Relaxed point defects in La3SnO6 (R-3)

Each is one defect in a periodic cell, named by the atoms that it adds and removes. Nearby atoms may have rearranged, and its site needn't be the most stable one. Unless it was free, the lattice is the bulk crystal's, which may come from another functional.

Sn in place of one O atom (La18O35Sn7, charge +2), loosely relaxed in r2SCAN:
60
Lattice="5.1497 -8.9196 0 -5.1497 -8.9196 0 0 0 -11.4401" pbc="T T T"
O -1.408 -13.619 -10.694
O 2.142 -12.148 -10.645
O -0.873 -9.95 -10.517
O 3.424 -8.673 -10.29
O -4.149 -7.598 -10.303
O 0.556 -1.523 -10.142
La 0.932 -8.261 -10.037
La -2.662 -5.541 -9.953
La 1.548 -3.837 -10.007
La -1.028 -15.445 -9.386
Sn -0.119 -11.65 -9.44
La 3.506 -10.903 -9.234
La -2.727 -9.141 -9.064
O -1.117 -7.24 -8.963
O 1.644 -6.132 -8.982
O -0.7 -4.315 -8.964
O -2.314 -11.393 -8.508
O 1.289 -10.054 -8.536
O 0.774 -14.543 -8.316
Sn -0.035 -5.891 -7.749
O 3.679 -10.557 -6.813
O -2.898 -9.182 -6.49
Sn 4.212 -8.572 -6.465
O 1.019 -4.598 -6.471
O 0.59 -7.44 -6.443
O -1.636 -5.617 -6.419
La -2.479 -11.599 -6.221
La 1.356 -9.88 -6.234
La 1.047 -14.231 -6.124
La -0.99 -3.589 -5.307
O -1.08 -13.34 -5.157
O 1.663 -12.12 -5.182
La -1.391 -7.784 -5.183
La 2.26 -6.141 -5.17
O -0.644 -10.378 -5.116
O 2.771 -8.466 -4.871
Sn -4.171 -9.105 -4.706
O 0.894 -2.392 -4.746
O -3.499 -6.863 -4.633
Sn -0.008 -11.937 -3.862
O 1.921 -6.266 -2.94
O -0.766 -4.156 -2.945
O -1.195 -7.523 -2.829
O 1.065 -10.601 -2.684
O 0.593 -13.483 -2.618
O -1.662 -11.667 -2.634
La 2.573 -8.631 -2.382
La -3.581 -6.9 -2.262
La 1.001 -2.396 -2.327
Sn -0.108 -5.929 -1.721
La -1.606 -13.895 -1.533
La 2.486 -12.255 -1.516
La -0.973 -9.598 -1.492
O 4.105 -10.294 -1.352
O -0.689 -16.291 -1.333
O -3.417 -9.208 -1.171
O 0.932 -8.429 -0.851
O -2.443 -5.568 -0.815
O 1.537 -3.958 -0.835
Sn -0.021 -0.037 -0.073

Sn in place of one O atom (La18O35Sn7, charge +4), loosely relaxed in r2SCAN:
60
Lattice="5.1497 -8.9196 0 -5.1497 -8.9196 0 0 0 -11.4401" pbc="T T T"
O -1.599 -13.693 -10.759
O 2.51 -12.172 -10.694
O -0.844 -9.745 -10.6
O 3.415 -8.605 -10.466
O -4.081 -7.483 -10.5
O 0.646 -1.476 -10.275
La 1.502 -3.865 -9.979
La 0.996 -8.148 -9.943
La -2.513 -5.465 -9.887
Sn -0.107 -11.545 -9.615
La -0.93 -15.356 -9.425
La -2.653 -9.097 -9.156
La 3.563 -10.82 -9.12
O -1.065 -7.198 -8.893
O 1.669 -6.07 -8.914
O -0.617 -4.314 -8.869
O 1.161 -10.136 -8.557
O -2.092 -11.395 -8.54
O 0.871 -14.479 -8.227
Sn -0.001 -5.859 -7.648
O 3.363 -11.145 -6.862
Sn 3.725 -7.969 -6.771
O -2.795 -9.206 -6.689
O 0.661 -7.368 -6.389
O 1.043 -4.451 -6.384
O -1.646 -5.697 -6.262
La -2.368 -11.572 -6.23
La 1.488 -10.045 -6.211
La 1.013 -14.335 -6.011
Sn -4.466 -9.007 -5.524
La -1.009 -3.59 -5.294
La -1.298 -7.904 -5.197
O -0.63 -10.355 -4.952
La 2.205 -6.003 -5.037
O -1.093 -13.256 -4.949
O 1.639 -12.232 -4.909
O 2.76 -8.43 -4.823
O 0.932 -1.899 -4.657
O -3.596 -7.435 -4.507
Sn 0.003 -11.92 -3.68
O -0.601 -4.227 -2.966
O -1.092 -7.385 -2.905
O 1.815 -6.228 -2.82
O 0.672 -13.494 -2.419
O -1.675 -11.669 -2.423
O 1.05 -10.528 -2.438
La 2.545 -8.571 -2.393
La 1.039 -2.432 -2.295
La -3.493 -6.839 -2.187
Sn -0.013 -5.925 -1.801
O -0.651 -16.274 -1.491
La -1.599 -13.975 -1.512
La 2.669 -12.234 -1.482
O 4.153 -10.243 -1.504
La -0.965 -9.454 -1.469
O -3.43 -9.173 -1.403
O 0.693 -7.691 -0.831
O -1.835 -5.669 -0.815
O 1.11 -4.424 -0.833
Sn 5.135 -8.913 -0.16

Sn in place of one O atom (La18O35Sn7, charge +6), loosely relaxed in r2SCAN:
60
Lattice="5.1497 -8.9196 0 -5.1497 -8.9196 0 0 0 -11.4401" pbc="T T T"
O -1.188 -13.259 -10.676
O 1.84 -12.184 -10.603
O -0.68 -10.071 -10.638
O 3.405 -8.629 -10.391
O -4.113 -7.505 -10.193
O 0.649 -1.509 -10.167
La 1.522 -3.816 -9.967
La 1.023 -8.289 -9.932
La -2.553 -5.554 -9.923
Sn -0.004 -11.838 -9.581
La -1.015 -15.291 -9.454
La -2.519 -9.217 -9.175
La 3.51 -10.905 -9.07
O -1.044 -7.254 -8.978
O 1.699 -6.079 -9.038
O -0.659 -4.337 -9.014
O 0.572 -13.643 -8.451
O -1.844 -11.546 -8.537
O 1.091 -10.404 -8.516
Sn -0.002 -5.874 -7.727
O 3.398 -11.179 -6.852
Sn 3.697 -8.002 -6.858
O -2.787 -9.274 -6.758
O 1.012 -4.481 -6.466
O 0.634 -7.368 -6.442
O -1.723 -5.693 -6.419
La -2.348 -11.62 -6.229
La 1.484 -10.069 -6.168
La 0.997 -14.209 -6.141
Sn -4.478 -9.031 -5.597
La -0.989 -3.632 -5.284
La -1.324 -7.906 -5.241
La 2.2 -6.013 -5.052
O -1.059 -13.29 -4.975
O -0.633 -10.37 -4.97
O 1.637 -12.274 -4.935
O 2.802 -8.357 -4.849
O 0.916 -1.903 -4.657
O -3.629 -7.432 -4.577
Sn 0.003 -11.926 -3.703
O -1.11 -7.327 -2.915
O -0.59 -4.179 -2.89
O 1.856 -6.217 -2.8
O 1.085 -10.517 -2.488
O 0.687 -13.466 -2.41
O -1.672 -11.672 -2.448
La 2.584 -8.541 -2.352
La -3.494 -6.834 -2.258
La 1.017 -2.395 -2.292
Sn 0.008 -5.911 -1.767
La -1.545 -13.907 -1.482
La -0.936 -9.486 -1.462
La 2.587 -12.19 -1.446
O 4.148 -10.238 -1.389
O -0.619 -16.206 -1.311
O -3.411 -9.12 -1.256
O 0.676 -7.712 -0.796
O -1.852 -5.592 -0.769
O 1.22 -4.438 -0.777
Sn 0.004 -17.821 -0.043

Sn in place of one O atom (La18O35Sn7, charge -2), loosely relaxed in r2SCAN:
60
Lattice="5.1497 -8.9196 0 -5.1497 -8.9196 0 0 0 -11.4401" pbc="T T T"
O -1.461 -13.439 -10.738
O 1.936 -12.088 -10.53
O -0.777 -9.953 -10.422
O 3.397 -8.543 -10.402
O -4.016 -7.463 -10.425
O 0.572 -1.506 -10.268
La 1.517 -3.811 -10.051
La 0.98 -8.177 -9.953
La -2.495 -5.536 -9.974
La -0.904 -15.299 -9.472
Sn 0.117 -11.584 -9.32
La 3.61 -10.806 -9.088
O -1.042 -7.169 -8.99
O 1.697 -6.037 -8.995
O -0.611 -4.329 -8.993
La -2.766 -9.162 -8.95
O 1.403 -9.991 -8.583
O 0.941 -14.218 -8.486
O -2.728 -11.45 -8.42
Sn 0.033 -5.881 -7.692
Sn 4.593 -8.243 -7.143
O 3.295 -11.351 -6.948
O -2.314 -9.259 -6.751
O 0.652 -7.479 -6.514
O -1.608 -5.701 -6.403
O 1.081 -4.642 -6.349
La 1.1 -14.274 -6.192
La -2.446 -11.52 -6.171
La 1.609 -9.937 -6.181
La 2.476 -6.386 -5.305
La -0.936 -3.619 -5.318
La -1.369 -7.964 -5.198
O -0.971 -13.298 -5.116
O -0.512 -10.407 -5.021
O 1.733 -12.237 -4.895
O 0.894 -2.055 -4.717
Sn -5.061 -8.787 -4.629
O -3.541 -7.001 -4.582
O 2.339 -8.622 -4.461
Sn 0.036 -11.942 -3.785
O 2.468 -6.249 -3.046
O -1.593 -8.065 -2.898
O -0.876 -3.667 -2.938
O -1.715 -11.668 -2.589
O 0.658 -13.461 -2.44
O 0.982 -10.608 -2.39
La 0.954 -2.256 -2.374
La 2.538 -8.485 -2.229
La -3.513 -6.926 -2.248
Sn -0.099 -5.666 -2.135
La -1.561 -13.879 -1.575
La 2.512 -12.128 -1.441
La -0.979 -9.592 -1.365
O 4.063 -10.225 -1.254
O -0.604 -16.156 -1.213
O -3.469 -9.216 -1.195
O 1.159 -4.327 -1.018
O -1.931 -5.517 -0.912
O 0.705 -7.953 -0.811
Sn -0.012 -17.798 -0.051

Sn in place of one O atom (La18O35Sn7, charge -4), loosely relaxed in r2SCAN:
60
Lattice="5.1497 -8.9196 0 -5.1497 -8.9196 0 0 0 -11.4401" pbc="T T T"
Sn 0.119 -0.237 -10.905
O -1.285 -13.297 -10.567
O 1.848 -12.354 -10.572
O -0.419 -10.186 -10.545
La 1.116 -8.294 -10.067
La -2.553 -5.897 -10.147
La 1.5 -3.895 -10.053
O 3.514 -8.744 -9.732
O 0.533 -1.737 -9.6
O -4.002 -7.841 -9.496
Sn 0.038 -12.027 -9.391
La -0.953 -15.42 -9.231
La -2.374 -9.474 -9.155
La 3.414 -11.135 -9.135
O -0.936 -7.409 -9.007
O -0.735 -4.557 -9.044
O 1.674 -6.162 -8.931
O 1.025 -14.197 -8.648
O 1.467 -9.871 -8.464
O -2.463 -11.712 -8.361
Sn -0.024 -5.982 -7.699
O -0.943 -15.356 -6.966
O 3.542 -11.156 -6.869
O -2.755 -9.283 -6.756
La 0.991 -14.184 -6.4
O 0.617 -7.507 -6.42
O -1.654 -5.763 -6.402
O 1.01 -4.622 -6.368
La 1.661 -9.898 -6.248
La -2.518 -11.614 -6.128
Sn -4.799 -8.929 -6.057
La 2.554 -6.276 -5.403
O -0.493 -10.315 -5.256
La -1.477 -8.043 -5.26
O -0.984 -13.203 -5.157
La -0.943 -3.622 -5.215
O 1.723 -12.225 -5.057
O -3.826 -7.229 -5.068
O 0.789 -1.797 -4.832
O 2.772 -8.532 -4.731
Sn 0.045 -11.848 -3.928
O 2.26 -6.147 -3.071
O -2.208 -8.495 -3.037
O -0.891 -3.204 -2.952
O -1.744 -11.531 -2.94
La -3.296 -6.487 -2.795
O 0.567 -13.304 -2.578
O 1.022 -10.533 -2.604
La 2.263 -8.465 -2.551
La 0.822 -1.798 -2.322
Sn 0.059 -5.93 -1.813
La -1.77 -13.536 -1.63
La 2.523 -12.111 -1.385
La -1.123 -9.736 -1.363
Sn -0.468 -16.207 -1.159
O 0.487 -8.05 -1.02
O -2.155 -5.542 -0.993
O 1.708 -3.268 -0.864
O 4.07 -10.636 -0.534
O -3.028 -9.475 -0.144

Sn in place of one O atom (La18O35Sn7, charge +3, atomic moments summing to 0.6 μB), loosely relaxed in r2SCAN:
60
Lattice="5.1497 -8.9196 0 -5.1497 -8.9196 0 0 0 -11.4401" pbc="T T T"
O -1.597 -13.719 -10.767
O 2.474 -12.181 -10.712
O -0.906 -9.693 -10.58
O 3.407 -8.616 -10.463
O -4.098 -7.514 -10.46
O 0.642 -1.487 -10.275
La 0.971 -8.149 -9.963
La 1.516 -3.857 -9.988
La -2.526 -5.474 -9.916
Sn -0.145 -11.507 -9.626
La -0.958 -15.381 -9.398
La 3.547 -10.846 -9.141
La -2.711 -9.082 -9.065
O 1.669 -6.094 -8.953
O -1.091 -7.21 -8.899
O -0.599 -4.33 -8.947
O 1.148 -10.109 -8.576
O -2.114 -11.355 -8.531
O 0.853 -14.424 -8.304
Sn 0.004 -5.865 -7.689
O 3.251 -11.266 -6.925
Sn 3.981 -8.078 -6.701
O -2.874 -9.195 -6.51
O 1.073 -4.5 -6.469
O 0.65 -7.389 -6.43
O -1.615 -5.668 -6.343
La -2.385 -11.557 -6.191
La 1.489 -10.016 -6.212
La 1.042 -14.253 -6.055
La -0.975 -3.602 -5.319
La -1.305 -7.862 -5.224
La 2.266 -6.057 -5.15
Sn -4.419 -9.006 -5.049
O -1.066 -13.244 -4.942
O -0.606 -10.336 -4.938
O 1.672 -12.181 -4.84
O 2.752 -8.448 -4.839
O 0.983 -2.241 -4.666
O -3.466 -7.051 -4.548
Sn 0.006 -11.898 -3.666
O -0.65 -4.25 -2.96
O -1.095 -7.421 -2.894
O 1.802 -6.225 -2.905
O 0.651 -13.465 -2.371
O -1.675 -11.656 -2.407
O 1.041 -10.506 -2.399
La 2.547 -8.573 -2.412
La 1.03 -2.448 -2.316
La -3.5 -6.816 -2.222
Sn -0.012 -5.933 -1.827
O -0.661 -16.27 -1.484
La -1.614 -13.984 -1.53
La 2.654 -12.225 -1.503
O 4.143 -10.247 -1.503
La -0.995 -9.448 -1.462
O -3.441 -9.165 -1.4
O 0.716 -7.683 -0.85
O 1.118 -4.433 -0.852
O -1.841 -5.682 -0.827
Sn 5.134 -8.92 -0.162

Sn in place of one O atom (La18O35Sn7, charge +1, atomic moments summing to 0.5 μB), loosely relaxed in r2SCAN:
60
Lattice="5.1497 -8.9196 0 -5.1497 -8.9196 0 0 0 -11.4401" pbc="T T T"
O -1.43 -13.626 -10.718
O 2.181 -12.135 -10.631
O -0.906 -9.932 -10.484
O 3.404 -8.674 -10.357
O -4.13 -7.585 -10.357
O 0.565 -1.518 -10.171
La 0.921 -8.254 -10.024
La 1.561 -3.823 -10.013
La -2.638 -5.517 -9.934
La -1.02 -15.452 -9.419
Sn -0.126 -11.608 -9.406
La 3.522 -10.871 -9.195
La -2.785 -9.105 -8.994
O -1.123 -7.227 -8.965
O 1.635 -6.124 -9.007
O -0.675 -4.298 -8.95
O -2.322 -11.361 -8.477
O 1.27 -10.061 -8.541
O 0.791 -14.581 -8.317
Sn -0.023 -5.889 -7.738
O 3.608 -10.622 -6.771
Sn 4.283 -8.532 -6.794
O 0.598 -7.452 -6.464
O 1.043 -4.617 -6.452
O -2.841 -9.165 -6.422
O -1.639 -5.636 -6.431
La -2.478 -11.594 -6.178
La 1.393 -9.894 -6.192
La 1.027 -14.263 -6.11
La -1.003 -3.599 -5.332
La -1.359 -7.815 -5.165
La 2.35 -6.236 -5.232
O -1.069 -13.324 -5.125
O 1.656 -12.166 -5.137
O -0.636 -10.375 -5.064
Sn -4.301 -9.013 -4.757
O 2.724 -8.539 -4.824
O 0.865 -2.351 -4.772
O -3.447 -6.855 -4.6
Sn -0.004 -11.947 -3.838
O 1.953 -6.279 -2.972
O -0.767 -4.154 -2.951
O -1.21 -7.553 -2.799
O 0.583 -13.487 -2.569
O -1.677 -11.665 -2.627
O 1.052 -10.624 -2.626
La 2.562 -8.624 -2.391
La 0.985 -2.374 -2.37
La -3.577 -6.901 -2.236
Sn -0.102 -5.916 -1.739
La -1.642 -13.91 -1.555
La 2.511 -12.252 -1.499
La -0.98 -9.602 -1.456
O 4.107 -10.295 -1.376
O -0.687 -16.285 -1.348
O -3.425 -9.215 -1.21
O 0.908 -8.425 -0.833
O -2.391 -5.565 -0.803
O 1.509 -3.934 -0.844
Sn -0.022 -0.038 -0.097

Sn in place of one O atom (La18O35Sn7, charge +5, atomic moments summing to 0.6 μB), loosely relaxed in r2SCAN:
60
Lattice="5.1497 -8.9196 0 -5.1497 -8.9196 0 0 0 -11.4401" pbc="T T T"
O -1.188 -13.149 -10.758
O 1.853 -12.152 -10.607
O -0.707 -10.027 -10.591
O 3.369 -8.637 -10.497
O -4.054 -7.493 -10.301
O 0.661 -1.504 -10.173
La 1.545 -3.802 -9.97
La 1.012 -8.284 -9.885
La -2.523 -5.529 -9.931
La -0.967 -15.25 -9.698
Sn -0.001 -11.795 -9.564
La 3.518 -10.892 -9.058
La -2.575 -9.2 -9.088
O 1.709 -6.071 -9.056
O -1.057 -7.248 -8.96
O -0.634 -4.332 -8.996
O 0.576 -13.617 -8.527
O -1.855 -11.541 -8.511
O 1.121 -10.381 -8.502
Sn 0.016 -5.886 -7.713
Sn 3.997 -7.967 -7.217
O 3.461 -11.174 -6.834
O -2.799 -9.308 -6.682
O 0.614 -7.432 -6.459
O -1.724 -5.718 -6.434
O 1.051 -4.568 -6.421
La 1.002 -14.195 -6.214
La -2.35 -11.66 -6.19
La 1.61 -9.97 -6.087
Sn -4.533 -9.036 -5.551
La -0.968 -3.677 -5.279
La -1.336 -7.951 -5.214
La 2.306 -6.259 -5.11
O -1.015 -13.321 -4.986
O -0.591 -10.379 -5
O 1.678 -12.27 -4.921
O 0.887 -1.929 -4.651
O -3.641 -7.446 -4.552
O 2.553 -8.492 -4.456
Sn 0.029 -11.913 -3.721
O -1.132 -7.337 -2.895
O -0.647 -4.166 -2.875
O 1.818 -6.152 -2.83
O -1.698 -11.649 -2.509
O 0.674 -13.466 -2.418
O 1.016 -10.549 -2.394
La -3.502 -6.818 -2.257
La 0.99 -2.418 -2.304
La 2.506 -8.521 -2.203
Sn -0.013 -5.895 -1.783
La -1.583 -13.865 -1.573
La 2.572 -12.182 -1.446
O 4.163 -10.26 -1.379
La -0.979 -9.489 -1.428
O -3.437 -9.138 -1.313
O -0.61 -16.135 -1.243
O -1.866 -5.576 -0.766
O 1.199 -4.428 -0.767
O 0.605 -7.663 -0.742
Sn -5.131 -8.925 -0.067

Sn in place of one O atom (La18O35Sn7, charge +7, atomic moments summing to 0.5 μB), loosely relaxed in r2SCAN:
60
Lattice="5.1497 -8.9196 0 -5.1497 -8.9196 0 0 0 -11.4401" pbc="T T T"
O -1.192 -13.268 -10.69
O 1.825 -12.197 -10.612
O -0.677 -10.068 -10.636
O 3.417 -8.649 -10.307
O -4.115 -7.514 -10.192
O 0.63 -1.532 -10.159
La 0.995 -8.276 -9.953
La 1.525 -3.826 -9.976
La -2.569 -5.563 -9.933
Sn -0.017 -11.851 -9.588
La -1.021 -15.295 -9.462
La -2.531 -9.234 -9.172
La 3.487 -10.931 -9.122
O -1.056 -7.244 -8.977
O 1.689 -6.074 -9.022
O -0.686 -4.308 -8.977
O -1.849 -11.555 -8.542
O 1.103 -10.425 -8.517
O 0.556 -13.667 -8.439
Sn -0.016 -5.868 -7.722
O 3.541 -10.771 -6.798
Sn 3.736 -8.17 -6.797
O -2.745 -9.267 -6.735
O 1.006 -4.483 -6.451
O 0.617 -7.381 -6.446
O -1.716 -5.639 -6.399
La -2.338 -11.628 -6.237
La 1.364 -10.04 -6.193
La 1.019 -14.211 -6.133
Sn -4.388 -9.052 -5.531
La -0.982 -3.538 -5.315
La -1.326 -7.86 -5.208
La 2.212 -6.044 -5.082
O -1.04 -13.307 -5.007
O 1.638 -12.232 -5.037
O -0.653 -10.371 -4.949
O 2.792 -8.391 -4.881
O -3.627 -7.405 -4.559
O 0.956 -1.928 -4.625
Sn 0.011 -11.93 -3.716
O -1.12 -7.347 -2.896
O -0.598 -4.175 -2.949
O 1.838 -6.223 -2.847
O 0.7 -13.479 -2.463
O -1.666 -11.692 -2.452
O 1.096 -10.531 -2.505
La 2.571 -8.546 -2.349
La 1.018 -2.426 -2.259
La -3.487 -6.844 -2.226
Sn 0.001 -5.913 -1.797
La -1.553 -13.917 -1.499
La 2.596 -12.207 -1.462
La -0.946 -9.507 -1.472
O 4.124 -10.243 -1.356
O -0.639 -16.216 -1.273
O -3.424 -9.135 -1.254
O 0.693 -7.721 -0.811
O -1.842 -5.592 -0.772
O 1.209 -4.465 -0.787
Sn 5.149 -8.917 -0.027

Sn in place of one O atom (La18O35Sn7, charge -1, atomic moments summing to 0.5 μB), loosely relaxed in r2SCAN:
60
Lattice="5.1497 -8.9196 0 -5.1497 -8.9196 0 0 0 -11.4401" pbc="T T T"
O -1.456 -13.434 -10.748
O 1.955 -12.122 -10.51
O -0.742 -9.975 -10.445
O -4.02 -7.489 -10.4
O 3.414 -8.564 -10.344
O 0.58 -1.538 -10.275
La 0.995 -8.193 -9.973
La 1.516 -3.832 -10.035
La -2.498 -5.568 -9.948
La -0.914 -15.289 -9.506
Sn 0.125 -11.602 -9.316
La 3.62 -10.839 -9.1
La -2.712 -9.197 -9.021
O -1.014 -7.186 -8.979
O 1.711 -6.061 -8.965
O -0.624 -4.331 -8.955
O 1.43 -9.987 -8.559
O 0.918 -14.305 -8.45
O -2.669 -11.465 -8.438
Sn 0.034 -5.889 -7.673
Sn 4.709 -8.276 -7.135
O 3.42 -11.126 -6.872
O -2.398 -9.225 -6.782
O 0.664 -7.472 -6.456
O -1.631 -5.677 -6.408
O 1.069 -4.63 -6.34
La 1.068 -14.251 -6.167
La -2.496 -11.495 -6.176
La 1.556 -9.918 -6.172
La 2.503 -6.33 -5.315
La -0.948 -3.6 -5.306
La -1.429 -7.932 -5.227
O -1.009 -13.275 -5.127
O 1.691 -12.21 -4.981
O -0.548 -10.381 -5.037
O 0.866 -2.057 -4.681
Sn 0.046 -17.739 -4.552
O 2.604 -8.653 -4.558
O -3.605 -6.995 -4.597
Sn 0.013 -11.926 -3.803
O 2.464 -6.28 -3.076
O -1.618 -8.038 -2.928
O -0.902 -3.674 -2.93
O -1.72 -11.661 -2.592
O 0.645 -13.448 -2.477
O 0.997 -10.589 -2.458
La 2.548 -8.501 -2.252
La 0.944 -2.274 -2.333
La -3.531 -6.912 -2.241
Sn -0.122 -5.677 -2.138
La -1.578 -13.879 -1.59
La 2.488 -12.135 -1.436
La -0.976 -9.578 -1.411
O -0.632 -16.155 -1.176
O 4.044 -10.225 -1.236
O -3.473 -9.208 -1.193
O 1.159 -4.341 -1.004
O -1.953 -5.521 -0.89
O 0.73 -7.987 -0.824
Sn -0.015 -17.81 -0.036

Sn in place of one O atom (La18O35Sn7, charge -3, atomic moments summing to 0.4 μB), loosely relaxed in r2SCAN:
60
Lattice="5.1497 -8.9196 0 -5.1497 -8.9196 0 0 0 -11.4401" pbc="T T T"
Sn 0.127 -0.281 -11.259
O -1.169 -13.351 -10.611
O -0.542 -10.046 -10.489
O 3.416 -8.539 -10.352
O 1.776 -12.167 -10.328
La 1.462 -3.616 -10.176
O -4.008 -7.658 -10.128
La 1.002 -8.211 -10.022
La -2.591 -5.653 -9.998
O 0.471 -1.309 -9.463
Sn -0.053 -11.829 -9.299
La -1.023 -15.421 -9.179
La 3.487 -10.938 -9.109
La -2.559 -9.277 -9.093
O 1.656 -6 -9.115
O -0.648 -4.331 -9.063
O -1.022 -7.26 -8.977
O 0.879 -14.282 -8.522
O -2.463 -11.563 -8.508
O 1.559 -9.765 -8.481
Sn 0.031 -5.826 -7.777
O -1.104 -15.451 -6.897
O 3.565 -10.935 -6.789
O -2.911 -9.259 -6.7
O 0.663 -7.419 -6.581
O -1.639 -5.615 -6.519
O 1.048 -4.582 -6.436
La 0.845 -14.214 -6.289
La -2.575 -11.599 -6.214
La 1.554 -9.924 -6.237
La -1.412 -7.974 -5.452
Sn -4.837 -8.922 -5.271
La 2.438 -6.286 -5.285
La -1.024 -3.583 -5.292
O -0.647 -10.364 -5.206
O 1.575 -12.198 -5.105
O -1.15 -13.225 -5.02
O -3.536 -7.007 -4.928
O 0.845 -2.135 -4.675
O 2.412 -8.545 -4.626
Sn -0.076 -11.833 -3.867
O -1.281 -7.946 -3.148
La -2.66 -5.972 -2.906
O -1.327 -3.368 -2.935
O 2.306 -6.395 -2.761
O 0.629 -13.28 -2.606
O -1.75 -11.676 -2.583
O 0.811 -10.495 -2.512
La 2.404 -8.7 -2.441
Sn 0.346 -16.99 -2.299
La 0.797 -2.492 -2.259
Sn 0.376 -5.988 -1.962
La -1.343 -13.867 -1.496
La -1.253 -9.553 -1.437
La 2.3 -11.964 -1.157
O 1.519 -4.431 -0.978
O 0.736 -7.977 -0.929
O -2.637 -5.285 -0.767
O -0.855 -2.175 -0.292
O -3.174 -10.417 -0.217

O in place of one La atom (La17O37Sn6, charge -1), loosely relaxed in r2SCAN:
60
Lattice="5.1497 -8.9196 0 -5.1497 -8.9196 0 0 0 -11.4401" pbc="T T T"
Sn 0.052 -0.09 -11.418
O -1.02 -12.852 -10.84
O 1.869 -12.015 -10.61
O -0.619 -9.892 -10.509
O 3.453 -9.039 -10.368
O -3.966 -7.739 -10.277
O 0.742 -1.702 -10.102
La 1.313 -8.332 -10.001
La -2.99 -5.574 -9.895
La 1.862 -3.904 -9.904
Sn 0.07 -11.685 -9.532
O 0.969 -6.057 -9.407
O 2.445 -6.235 -9.326
La 3.605 -11.072 -9.089
La -2.567 -9.191 -9.077
O -0.959 -4.384 -8.916
O -1.478 -7.181 -8.729
O -1.785 -11.474 -8.472
O 1.25 -10.246 -8.505
O 0.777 -13.227 -8.316
Sn -0.271 -5.884 -7.672
O 3.685 -10.715 -6.791
O 1.081 -4.61 -6.719
O -3.149 -9.239 -6.65
O 0.586 -7.471 -6.601
O -0.661 -15.994 -6.369
La 0.939 -14.234 -6.194
La -2.487 -11.622 -6.16
La 1.554 -9.933 -6.176
O -1.685 -5.646 -6.193
Sn -4.938 -8.699 -5.408
La 2.496 -6.336 -5.406
La -1.5 -8.005 -5.272
La -0.931 -3.52 -5.269
O -1.03 -13.266 -5.119
O 1.667 -12.149 -5.079
O -0.642 -10.383 -5.111
O 2.468 -8.512 -4.626
O -3.601 -7.13 -4.623
O 1.096 -2.59 -4.565
Sn 0.018 -11.936 -3.823
O -1.402 -7.994 -2.994
O -0.885 -3.776 -2.968
O 2.215 -6.233 -2.938
O 0.665 -13.52 -2.628
O -1.588 -11.733 -2.51
O 1.077 -10.618 -2.541
La 2.712 -8.653 -2.376
La 1.027 -2.519 -2.304
La -3.432 -6.991 -2.245
Sn 0.379 -6.032 -1.803
La 2.536 -12.277 -1.475
La -1.347 -13.976 -1.401
La -0.9 -9.646 -1.43
O -0.527 -16.351 -1.325
O 4.215 -10.324 -1.319
O -3.391 -9.309 -1.224
O 0.971 -8.037 -0.882
O 1.534 -4.404 -0.761
O -2.568 -5.55 -0.67

O in place of one La atom (La17O37Sn6, charge -3), loosely relaxed in r2SCAN:
60
Lattice="5.1497 -8.9196 0 -5.1497 -8.9196 0 0 0 -11.4401" pbc="T T T"
O -1.224 -13.054 -10.856
O 3.365 -8.943 -10.603
O 1.808 -12.093 -10.401
O -0.547 -10.147 -10.386
O -3.858 -7.806 -10.393
O 0.571 -1.69 -10.19
La 1.172 -8.263 -10.006
La 1.503 -4.029 -10.038
La -2.774 -5.708 -9.933
Sn -0.115 -12.082 -9.429
La -2.526 -9.376 -9.177
La 3.553 -10.908 -9.097
O 1.438 -6.155 -9.058
O -1.142 -7.343 -8.993
O -0.774 -4.359 -9.014
O 0.619 -13.94 -8.67
O -2.302 -11.732 -8.684
O 1.79 -9.669 -8.412
Sn -0.135 -5.984 -7.745
O 0.048 -11.647 -7.441
O -2.773 -9.385 -6.895
O 3.869 -10.555 -6.643
O -1.811 -5.659 -6.584
O 1.004 -4.736 -6.526
O -0.804 -16.075 -6.378
O 0.455 -7.529 -6.371
La 0.806 -14.203 -6.324
La -2.354 -11.65 -6.289
La 1.331 -10.025 -6.24
Sn 4.739 -8.956 -5.423
La 2.424 -6.371 -5.369
La -1.721 -8.004 -5.331
La -0.958 -3.649 -5.316
O -1.085 -13.352 -4.994
O 1.656 -12.21 -5.022
O -0.709 -10.402 -4.908
O 1.083 -2.666 -4.652
O 2.714 -8.709 -4.628
O -3.499 -6.744 -4.586
Sn 0.004 -11.983 -3.773
O -1.558 -8.147 -2.993
O 2.29 -6.39 -2.986
O -1.027 -3.653 -3.041
O 0.654 -13.477 -2.46
O -1.635 -11.787 -2.446
O 1.043 -10.627 -2.443
La 0.974 -2.526 -2.44
La 2.657 -8.703 -2.291
La -3.453 -6.945 -2.328
Sn 0.272 -6.101 -2.134
La -1.44 -14.021 -1.451
O -0.53 -16.36 -1.397
La 2.533 -12.273 -1.408
O 4.188 -10.332 -1.392
La -0.986 -9.693 -1.428
O -3.427 -9.4 -1.262
O 0.758 -7.89 -0.987
O 1.304 -4.582 -0.961
O -2.311 -5.565 -0.762
Sn 0.047 -0.085 -0.054
